Relaxed structures from a DFT study of Fe on Cu's site at the top of the slip by 1/6[11-2] on (111) in Cu (Fm-3m)

They can include metastable forms and reference structures, such as a clean host or a free molecule. Learned potentials proposed many of the starting structures, and made any amorphous part.

A guest at one site (Cu131Fe, net moment 3 μB), relaxed in r2SCAN with the slip held:
132
Lattice="7.5852 -4.3793 0 0 8.7586 0 -0.5942 -0.343 22.775" pbc="T T T"
Cu 6.31 -3.649 0.998
Cu 2.534 -1.47 0.997
Cu 5.057 -1.46 0.997
Fe 1.264 0.73 0.997
Cu 3.804 0.729 0.996
Cu 6.321 0.73 0.997
Cu -0.006 2.93 0.997
Cu 2.534 2.93 0.996
Cu 5.057 2.92 0.997
Cu 1.264 5.109 0.997
Cu 3.793 5.109 0.997
Cu -0.005 7.289 0.998
Cu 5.053 -2.918 3.066
Cu 1.264 -0.737 3.066
Cu 3.792 -0.729 3.063
Cu 6.318 -0.727 3.066
Cu -0.006 1.464 3.066
Cu 2.534 1.463 3.064
Cu 5.06 1.461 3.065
Cu 1.264 3.648 3.063
Cu 3.796 3.652 3.065
Cu 6.322 3.65 3.064
Cu 0 5.835 3.066
Cu 2.529 5.835 3.066
Cu 3.791 -2.189 5.13
Cu 6.318 -2.188 5.132
Cu 0.001 0 5.128
Cu 2.528 0 5.129
Cu 5.056 0.001 5.13
Cu 1.264 2.189 5.129
Cu 3.796 2.191 5.132
Cu 6.322 2.19 5.13
Cu 0 4.378 5.13
Cu 2.529 4.378 5.13
Cu 5.058 4.38 5.13
Cu 1.264 6.565 5.132
Cu 6.322 -3.65 7.193
Cu 2.528 -1.459 7.193
Cu 5.055 -1.459 7.196
Cu 1.264 0.73 7.194
Cu 3.792 0.73 7.193
Cu 6.321 0.73 7.195
Cu 0 2.919 7.193
Cu 2.528 2.919 7.193
Cu 5.058 2.92 7.196
Cu 1.264 5.108 7.196
Cu 3.793 5.109 7.195
Cu 0 7.299 7.193
Cu 5.058 -2.92 9.259
Cu 1.264 -0.73 9.259
Cu 3.792 -0.729 9.26
Cu 6.322 -0.73 9.259
Cu 0 1.46 9.259
Cu 2.528 1.46 9.259
Cu 5.056 1.459 9.259
Cu 1.264 3.649 9.26
Cu 3.792 3.649 9.259
Cu 6.322 3.65 9.261
Cu 0 5.84 9.259
Cu 2.528 5.84 9.259
Cu 4.463 -1.803 11.379
Cu 6.991 -1.803 11.381
Cu 0.67 0.387 11.379
Cu 3.198 0.388 11.381
Cu 5.727 0.387 11.38
Cu 1.935 2.576 11.381
Cu 4.463 2.577 11.38
Cu 6.991 2.576 11.381
Cu 0.67 4.766 11.379
Cu 3.198 4.766 11.38
Cu 5.727 4.766 11.381
Cu 1.934 6.956 11.381
Cu 6.992 -3.263 13.446
Cu 3.198 -1.073 13.445
Cu 5.726 -1.073 13.446
Cu 1.933 1.116 13.446
Cu 4.463 1.117 13.446
Cu 6.991 1.116 13.446
Cu 0.67 3.306 13.445
Cu 3.199 3.306 13.446
Cu 5.727 3.307 13.446
Cu 1.934 5.496 13.446
Cu 4.462 5.497 13.446
Cu 0.67 7.687 13.446
Cu 5.728 -2.533 15.509
Cu 1.934 -0.343 15.51
Cu 4.462 -0.343 15.51
Cu 6.991 -0.344 15.51
Cu 0.67 1.847 15.51
Cu 3.198 1.846 15.508
Cu 5.728 1.847 15.51
Cu 1.934 4.035 15.51
Cu 4.463 4.037 15.51
Cu 6.991 4.036 15.51
Cu 0.67 6.227 15.509
Cu 3.198 6.226 15.51
Cu 4.464 -1.804 17.572
Cu 6.991 -1.803 17.575
Cu 0.67 0.387 17.574
Cu 3.198 0.387 17.575
Cu 5.727 0.387 17.573
Cu 1.934 2.576 17.575
Cu 4.461 2.576 17.572
Cu 6.991 2.577 17.575
Cu 0.67 4.768 17.572
Cu 3.198 4.766 17.573
Cu 5.727 4.766 17.575
Cu 1.934 6.956 17.575
Cu 6.992 -3.263 19.64
Cu 3.202 -1.075 19.636
Cu 5.728 -1.073 19.639
Cu 1.934 1.116 19.64
Cu 4.462 1.116 19.639
Cu 6.991 1.118 19.639
Cu 0.67 3.31 19.636
Cu 3.197 3.306 19.639
Cu 5.724 3.305 19.637
Cu 1.935 5.497 19.639
Cu 4.464 5.495 19.639
Cu 0.67 7.686 19.64
Cu 5.728 -2.533 21.706
Cu 1.94 -0.347 21.703
Cu 4.466 -0.345 21.703
Cu 6.99 -0.339 21.703
Cu 3.197 1.846 21.705
Cu 5.724 1.844 21.703
Cu 0.67 1.854 21.703
Cu 1.935 4.04 21.703
Cu 4.459 4.035 21.703
Cu 6.986 4.033 21.704
Cu 0.67 6.227 21.706
Cu 3.202 6.223 21.703

A guest at one site (Cu131Fe, net moment 3 μB), relaxed in r2SCAN with the slip held:
132
Lattice="7.5852 -4.3793 0 0 8.7586 0 -0.5942 -0.343 22.775" pbc="T T T"
Cu 6.321 -3.649 0.995
Cu 2.528 -1.459 0.994
Cu 5.057 -1.459 0.995
Cu 1.264 0.73 0.996
Cu 3.793 0.73 0.995
Cu 6.321 0.73 0.995
Cu 0.001 2.919 0.994
Cu 2.528 2.92 0.995
Cu 5.056 2.919 0.993
Cu 1.264 5.109 0.995
Cu 3.793 5.109 0.995
Cu 0 7.299 0.995
Cu 5.057 -2.919 3.06
Cu 1.263 -0.73 3.059
Cu 3.793 -0.731 3.059
Cu 6.323 -0.731 3.057
Cu -0.001 1.459 3.059
Cu 2.529 1.46 3.057
Cu 5.057 1.459 3.058
Cu 6.319 3.648 3.056
Cu 1.264 3.65 3.059
Cu 3.792 3.65 3.058
Cu 0 5.839 3.06
Cu 2.529 5.842 3.057
Cu 3.793 -2.188 5.126
Cu 6.322 -2.189 5.126
Cu -0.004 -0.002 5.12
Cu 2.528 -0.001 5.119
Cu 5.06 -0.002 5.119
Cu 1.263 2.19 5.119
Cu 3.793 2.19 5.118
Cu 6.32 2.188 5.123
Cu 0.002 4.379 5.126
Cu 2.528 4.384 5.119
Cu 5.055 4.379 5.123
Cu 1.265 6.57 5.126
Cu 6.317 -3.651 7.187
Cu 2.528 -1.456 7.192
Cu 5.059 -1.458 7.191
Cu 1.262 0.728 7.18
Cu 3.795 0.728 7.179
Cu 6.324 0.727 7.188
Cu 0.003 2.917 7.192
Cu 2.528 2.922 7.179
Cu 5.055 2.918 7.187
Cu 1.267 5.11 7.191
Cu 3.792 5.113 7.188
Cu -0.003 7.296 7.187
Cu 5.053 -2.915 9.257
Cu 1.25 -0.737 9.255
Cu 3.79 -0.725 9.265
Cu 6.32 -0.732 9.258
Cu -0.013 1.451 9.255
Fe 2.54 1.467 9.28
Cu 5.072 1.461 9.252
Cu 1.267 3.644 9.265
Cu 6.317 3.647 9.255
Cu 3.802 3.662 9.252
Cu 0.002 5.834 9.257
Cu 2.526 5.84 9.258
Cu 4.465 -1.806 11.383
Cu 6.994 -1.801 11.381
Cu 0.674 0.389 11.381
Cu 3.199 0.378 11.411
Cu 5.726 0.387 11.381
Cu 1.927 2.582 11.411
Cu 4.456 2.573 11.374
Cu 6.992 2.578 11.378
Cu 0.669 4.77 11.383
Cu 3.198 4.765 11.381
Cu 5.728 4.766 11.378
Cu 1.937 6.957 11.381
Cu 6.991 -3.262 13.448
Cu 5.726 -1.072 13.448
Cu 6.991 1.119 13.446
Cu 5.727 3.306 13.442
Cu 1.935 5.495 13.448
Cu 4.464 5.495 13.446
Cu 0.67 7.685 13.448
Cu 3.199 -1.08 13.46
Cu 1.932 1.116 13.461
Cu 4.465 1.118 13.455
Cu 0.664 3.311 13.46
Cu 3.201 3.307 13.455
Cu 5.726 -2.532 15.512
Cu 1.934 -0.344 15.516
Cu 4.463 -0.343 15.515
Cu 6.988 -0.34 15.516
Cu 0.669 1.847 15.516
Cu 3.199 1.847 15.517
Cu 5.728 1.849 15.512
Cu 1.934 4.036 15.515
Cu 4.465 4.036 15.512
Cu 6.991 4.036 15.512
Cu 0.671 6.225 15.512
Cu 3.199 6.222 15.516
Cu 4.462 -1.802 17.579
Cu 6.991 -1.803 17.578
Cu 0.67 0.387 17.578
Cu 3.198 0.387 17.579
Cu 5.726 0.388 17.579
Cu 1.934 2.576 17.579
Cu 4.463 2.577 17.577
Cu 6.992 2.576 17.577
Cu 0.67 4.766 17.579
Cu 3.199 4.765 17.579
Cu 5.727 4.767 17.577
Cu 1.934 6.955 17.578
Cu 6.99 -3.262 19.642
Cu 3.198 -1.073 19.643
Cu 5.727 -1.073 19.642
Cu 1.934 1.117 19.641
Cu 4.462 1.118 19.642
Cu 6.991 1.117 19.642
Cu 0.67 3.306 19.643
Cu 3.199 3.306 19.642
Cu 5.727 3.306 19.641
Cu 1.935 5.496 19.642
Cu 4.463 5.496 19.642
Cu 0.67 7.685 19.642
Cu 5.727 -2.533 21.706
Cu 1.934 -0.343 21.705
Cu 4.462 -0.343 21.705
Cu 6.991 -0.343 21.706
Cu 0.67 1.846 21.705
Cu 3.198 1.846 21.706
Cu 5.727 1.846 21.706
Cu 1.934 4.036 21.705
Cu 4.463 4.037 21.706
Cu 6.991 4.037 21.705
Cu 0.67 6.226 21.706
Cu 3.199 6.226 21.706

A guest at one site (Cu131Fe, net moment 3 μB), relaxed in r2SCAN with the slip held:
132
Lattice="7.5852 -4.3793 0 0 8.7586 0 -0.5942 -0.343 22.775" pbc="T T T"
Cu 6.321 -3.65 0.995
Cu 2.529 -1.46 0.994
Cu 5.059 -1.461 0.992
Cu 1.265 0.73 0.993
Cu 3.793 0.73 0.995
Cu 6.321 0.73 0.994
Cu 0 2.92 0.994
Cu 2.528 2.92 0.995
Cu 5.055 2.918 0.992
Cu 1.264 5.111 0.992
Cu 3.793 5.109 0.994
Cu 0 7.299 0.995
Cu 5.057 -2.92 3.06
Cu 1.264 -0.731 3.055
Cu 3.796 -0.732 3.055
Cu 6.322 -0.73 3.059
Cu -0.001 1.46 3.055
Cu 2.529 1.46 3.057
Cu 5.056 1.459 3.06
Cu 3.792 3.649 3.06
Cu 6.318 3.648 3.056
Cu 1.264 3.654 3.055
Cu -0.001 5.84 3.06
Cu 2.529 5.84 3.059
Cu 3.795 -2.192 5.124
Cu 6.321 -2.19 5.125
Cu -0.001 0 5.118
Cu 2.533 -0.005 5.116
Cu 5.059 -0.001 5.124
Cu 1.262 2.196 5.116
Cu 3.79 2.188 5.125
Cu 6.319 2.19 5.126
Cu -0.001 4.382 5.124
Cu 2.528 4.382 5.124
Cu 5.056 4.378 5.126
Cu 1.264 6.569 5.125
Cu 6.317 -3.646 7.194
Cu 2.535 -1.47 7.192
Cu 5.057 -1.46 7.192
Fe 1.264 0.73 7.195
Cu 3.796 0.726 7.19
Cu 6.32 0.732 7.192
Cu -0.006 2.93 7.192
Cu 2.527 2.924 7.19
Cu 5.057 2.919 7.192
Cu 1.264 5.109 7.192
Cu 3.794 5.107 7.192
Cu 0.001 7.294 7.194
Cu 5.054 -2.918 9.261
Cu 1.265 -0.736 9.271
Cu 3.792 -0.729 9.261
Cu 6.319 -0.728 9.262
Cu -0.005 1.463 9.271
Cu 2.533 1.462 9.268
Cu 5.058 1.461 9.258
Cu 1.264 3.649 9.261
Cu 3.794 3.65 9.258
Cu 6.322 3.65 9.261
Cu 0 5.836 9.261
Cu 2.529 5.837 9.262
Cu 4.463 -1.803 11.382
Cu 6.989 -1.799 11.389
Cu 0.67 0.387 11.386
Cu 3.199 0.385 11.387
Cu 5.726 0.388 11.382
Cu 1.933 2.578 11.387
Cu 4.462 2.576 11.38
Cu 6.992 2.576 11.383
Cu 0.67 4.767 11.382
Cu 3.199 4.765 11.382
Cu 5.727 4.767 11.383
Cu 1.937 6.952 11.389
Cu 6.991 -3.262 13.449
Cu 3.199 -1.074 13.45
Cu 1.934 1.117 13.449
Cu 4.463 1.117 13.449
Cu 6.991 1.117 13.449
Cu 0.67 3.308 13.45
Cu 3.199 3.307 13.449
Cu 5.726 3.306 13.448
Cu 4.462 5.496 13.449
Cu 0.67 7.686 13.449
Cu 5.725 -1.071 13.451
Cu 1.935 5.494 13.451
Cu 5.727 -2.533 15.512
Cu 1.934 -0.343 15.512
Cu 4.462 -0.342 15.514
Cu 6.991 -0.343 15.514
Cu 0.67 1.847 15.512
Cu 3.199 1.847 15.512
Cu 5.727 1.847 15.513
Cu 1.935 4.035 15.514
Cu 4.463 4.036 15.513
Cu 6.991 4.036 15.512
Cu 0.67 6.226 15.512
Cu 3.198 6.226 15.514
Cu 4.463 -1.803 17.576
Cu 6.991 -1.803 17.577
Cu 0.67 0.387 17.575
Cu 3.198 0.387 17.577
Cu 5.727 0.387 17.577
Cu 1.935 2.576 17.577
Cu 4.462 2.576 17.577
Cu 6.991 2.576 17.577
Cu 0.67 4.766 17.576
Cu 3.198 4.766 17.577
Cu 5.727 4.766 17.577
Cu 1.934 6.956 17.577
Cu 6.992 -3.263 19.64
Cu 3.198 -1.073 19.64
Cu 5.727 -1.073 19.641
Cu 1.933 1.116 19.641
Cu 4.463 1.117 19.641
Cu 6.991 1.117 19.64
Cu 0.67 3.306 19.64
Cu 3.199 3.306 19.641
Cu 5.727 3.307 19.64
Cu 1.934 5.496 19.641
Cu 4.463 5.496 19.64
Cu 0.67 7.687 19.64
Cu 5.727 -2.533 21.703
Cu 1.934 -0.343 21.705
Cu 4.462 -0.343 21.705
Cu 6.991 -0.343 21.705
Cu 0.67 1.847 21.705
Cu 3.198 1.846 21.704
Cu 5.727 1.847 21.705
Cu 1.934 4.036 21.705
Cu 4.463 4.037 21.705
Cu 6.991 4.036 21.705
Cu 0.67 6.227 21.703
Cu 3.198 6.226 21.705

A guest at one site (Cu131Fe, net moment 3 μB), relaxed in r2SCAN with the slip held:
132
Lattice="7.5852 -4.3793 0 0 8.7586 0 -0.5942 -0.343 22.775" pbc="T T T"
Cu 6.322 -3.65 0.996
Cu 2.532 -1.462 0.992
Cu 5.058 -1.46 0.995
Cu 1.264 0.73 0.996
Cu 3.792 0.729 0.995
Cu 6.321 0.731 0.995
Cu 0 2.923 0.992
Cu 2.527 2.919 0.995
Cu 5.054 2.918 0.993
Cu 1.264 5.11 0.995
Cu 3.793 5.108 0.995
Cu 0 7.299 0.996
Cu 5.058 -2.92 3.061
Cu 1.27 -0.734 3.059
Cu 3.796 -0.732 3.059
Cu 6.32 -0.726 3.059
Cu 0 1.467 3.059
Cu 2.527 1.459 3.061
Cu 5.053 1.457 3.059
Cu 3.789 3.648 3.059
Cu 6.316 3.646 3.06
Cu 1.265 3.654 3.059
Cu 0 5.84 3.061
Cu 2.532 5.837 3.059
Cu 3.793 -2.19 5.127
Cu 6.315 -2.179 5.128
Fe 0 0 5.128
Cu 2.54 -0.001 5.127
Cu 5.057 0 5.127
Cu 1.269 2.2 5.127
Cu 3.793 2.19 5.128
Cu 6.316 2.18 5.128
Cu 0 4.379 5.127
Cu 2.528 4.379 5.127
Cu 5.046 4.38 5.128
Cu 1.27 6.559 5.128
Cu 6.315 -3.646 7.195
Cu 2.528 -1.459 7.193
Cu 5.054 -1.457 7.196
Cu 1.269 0.733 7.194
Cu 3.796 0.732 7.195
Cu 6.321 0.726 7.196
Cu 0 2.919 7.193
Cu 2.532 2.922 7.195
Cu 5.058 2.92 7.194
Cu 1.265 5.105 7.196
Cu 3.789 5.111 7.196
Cu 0 7.292 7.195
Cu 5.053 -2.918 9.264
Cu 1.264 -0.73 9.259
Cu 3.792 -0.729 9.261
Cu 6.32 -0.731 9.261
Cu 0 1.459 9.259
Cu 2.532 1.462 9.263
Cu 5.058 1.46 9.261
Cu 1.264 3.648 9.261
Cu 6.322 3.65 9.259
Cu 3.794 3.65 9.261
Cu 0 5.835 9.264
Cu 2.527 5.839 9.261
Cu 4.461 -1.802 11.384
Cu 6.991 -1.803 11.381
Cu 0.67 0.387 11.381
Cu 3.199 0.387 11.382
Cu 5.727 0.386 11.382
Cu 1.934 2.577 11.382
Cu 4.462 2.576 11.382
Cu 6.991 2.577 11.381
Cu 0.67 4.765 11.384
Cu 3.198 4.766 11.382
Cu 5.728 4.766 11.381
Cu 1.934 6.956 11.381
Cu 6.991 -3.262 13.447
Cu 3.198 -1.072 13.448
Cu 5.727 -1.074 13.448
Cu 1.934 1.117 13.447
Cu 4.463 1.116 13.448
Cu 6.991 1.117 13.446
Cu 0.67 3.305 13.448
Cu 3.198 3.307 13.448
Cu 5.727 3.306 13.447
Cu 1.934 5.497 13.448
Cu 4.463 5.495 13.446
Cu 0.67 7.686 13.447
Cu 5.726 -2.533 15.512
Cu 1.934 -0.342 15.512
Cu 4.463 -0.343 15.511
Cu 6.991 -0.343 15.51
Cu 0.67 1.846 15.512
Cu 3.199 1.847 15.511
Cu 5.727 1.847 15.511
Cu 1.934 4.037 15.511
Cu 4.463 4.036 15.511
Cu 6.991 4.036 15.51
Cu 0.669 6.226 15.512
Cu 3.199 6.226 15.51
Cu 4.462 -1.803 17.576
Cu 6.991 -1.803 17.574
Cu 0.669 0.386 17.576
Cu 3.199 0.387 17.576
Cu 5.727 0.386 17.575
Cu 1.935 2.577 17.576
Cu 4.463 2.577 17.575
Cu 6.991 2.577 17.575
Cu 0.67 4.766 17.576
Cu 3.198 4.767 17.575
Cu 5.728 4.766 17.575
Cu 1.934 6.956 17.574
Cu 6.991 -3.262 19.641
Cu 3.198 -1.072 19.64
Cu 5.727 -1.074 19.64
Cu 1.933 1.116 19.639
Cu 4.463 1.117 19.64
Cu 6.991 1.118 19.639
Cu 0.67 3.305 19.64
Cu 3.199 3.307 19.64
Cu 5.727 3.306 19.641
Cu 1.934 5.496 19.64
Cu 4.463 5.496 19.639
Cu 0.67 7.685 19.641
Cu 5.727 -2.533 21.706
Cu 1.934 -0.343 21.706
Cu 4.463 -0.343 21.704
Cu 6.991 -0.341 21.702
Cu 0.67 1.846 21.706
Cu 3.197 1.846 21.702
Cu 5.727 1.847 21.706
Cu 1.934 4.036 21.704
Cu 4.463 4.036 21.706
Cu 6.991 4.036 21.704
Cu 0.67 6.226 21.706
Cu 3.2 6.225 21.702

A guest at one site (Cu131Fe, net moment 3 μB), relaxed in r2SCAN with the slip held:
132
Lattice="7.5852 -4.3793 0 0 8.7586 0 -0.5942 -0.343 22.775" pbc="T T T"
Cu 6.324 -3.647 1
Cu 2.528 -1.464 1
Cu 5.057 -1.464 1
Cu 1.265 0.73 0.998
Cu 3.793 0.723 1
Cu 6.32 0.731 0.998
Cu -0.004 2.921 1
Cu 2.522 2.923 1
Cu 5.062 2.923 1
Cu 1.261 5.112 1
Cu 3.793 5.108 0.998
Cu 0.004 7.301 1
Cu 5.057 -2.921 3.065
Cu 1.265 -0.729 3.065
Cu 3.793 -0.734 3.067
Cu 6.32 -0.73 3.065
Cu 0.001 1.461 3.065
Cu 2.529 1.46 3.063
Cu 5.056 1.46 3.064
Cu 3.793 3.649 3.064
Cu 1.261 3.651 3.067
Cu 6.324 3.651 3.067
Cu -0.001 5.84 3.065
Cu 2.528 5.838 3.065
Cu 3.793 -2.191 5.132
Cu 6.321 -2.19 5.13
Cu 0.001 0.001 5.132
Cu 2.529 0.001 5.128
Cu 5.057 0 5.128
Cu 1.265 2.19 5.128
Cu 3.792 2.189 5.13
Cu 6.32 2.19 5.128
Cu -0.001 4.38 5.132
Cu 2.529 4.379 5.128
Cu 5.057 4.379 5.128
Cu 1.264 6.569 5.13
Cu 6.32 -3.65 7.193
Cu 2.528 -1.459 7.193
Cu 5.057 -1.459 7.193
Cu 1.265 0.73 7.194
Cu 3.793 0.73 7.193
Cu 6.32 0.73 7.194
Cu 0.001 2.919 7.193
Cu 2.528 2.92 7.193
Cu 5.057 2.92 7.192
Cu 1.265 5.109 7.193
Cu 3.793 5.108 7.194
Cu -0.001 7.298 7.193
Cu 5.056 -2.919 9.259
Cu 1.264 -0.73 9.259
Cu 3.793 -0.73 9.26
Cu 6.322 -0.73 9.258
Cu 0 1.459 9.259
Cu 2.529 1.46 9.259
Cu 5.056 1.46 9.259
Cu 1.264 3.649 9.26
Cu 3.793 3.649 9.259
Cu 6.321 3.649 9.259
Cu 0 5.839 9.259
Cu 2.529 5.84 9.258
Cu 4.462 -1.803 11.38
Cu 6.991 -1.802 11.379
Cu 0.67 0.387 11.379
Cu 3.198 0.388 11.379
Cu 5.727 0.387 11.378
Cu 1.935 2.576 11.379
Cu 4.462 2.576 11.379
Cu 6.991 2.577 11.38
Cu 0.669 4.766 11.38
Cu 3.198 4.766 11.378
Cu 5.727 4.766 11.38
Cu 1.935 6.956 11.379
Cu 6.992 -3.262 13.445
Cu 3.198 -1.072 13.444
Cu 5.726 -1.072 13.445
Cu 1.934 1.117 13.446
Cu 4.463 1.117 13.446
Cu 6.99 1.117 13.445
Cu 0.671 3.306 13.444
Cu 3.198 3.307 13.446
Cu 5.726 3.306 13.444
Cu 1.934 5.495 13.445
Cu 4.463 5.495 13.445
Cu 0.671 7.686 13.445
Cu 5.727 -2.533 15.508
Cu 1.934 -0.343 15.51
Cu 4.462 -0.343 15.51
Cu 6.992 -0.344 15.507
Cu 0.671 1.847 15.51
Cu 3.199 1.847 15.509
Cu 5.726 1.847 15.51
Cu 1.934 4.036 15.51
Cu 4.462 4.036 15.51
Cu 6.99 4.035 15.506
Cu 0.67 6.226 15.508
Cu 3.198 6.227 15.507
Cu 4.463 -1.802 17.574
Cu 6.992 -1.804 17.573
Cu 0.667 0.385 17.571
Cu 3.198 0.387 17.575
Cu 5.73 0.385 17.571
Cu 1.935 2.576 17.575
Cu 4.462 2.576 17.575
Cu 6.99 2.576 17.573
Cu 0.671 4.766 17.574
Cu 3.198 4.77 17.571
Cu 5.726 4.766 17.573
Cu 1.934 6.957 17.573
Cu 6.987 -3.264 19.638
Cu 3.198 -1.072 19.64
Cu 5.73 -1.075 19.638
Cu 1.929 1.113 19.638
Cu 4.469 1.113 19.638
Cu 6.995 1.115 19.638
Cu 0.671 3.306 19.64
Cu 3.198 3.313 19.638
Cu 5.726 3.306 19.64
Cu 1.934 5.5 19.638
Cu 4.463 5.5 19.638
Cu 0.667 7.683 19.638
Cu 5.727 -2.533 21.707
Cu 1.929 -0.353 21.707
Cu 4.469 -0.354 21.707
Cu 6.991 -0.343 21.707
Cu 0.659 1.847 21.707
Fe 3.198 1.847 21.707
Cu 5.738 1.846 21.706
Cu 1.928 4.047 21.707
Cu 4.468 4.046 21.706
Cu 6.991 4.036 21.707
Cu 0.67 6.226 21.707
Cu 3.198 6.226 21.707
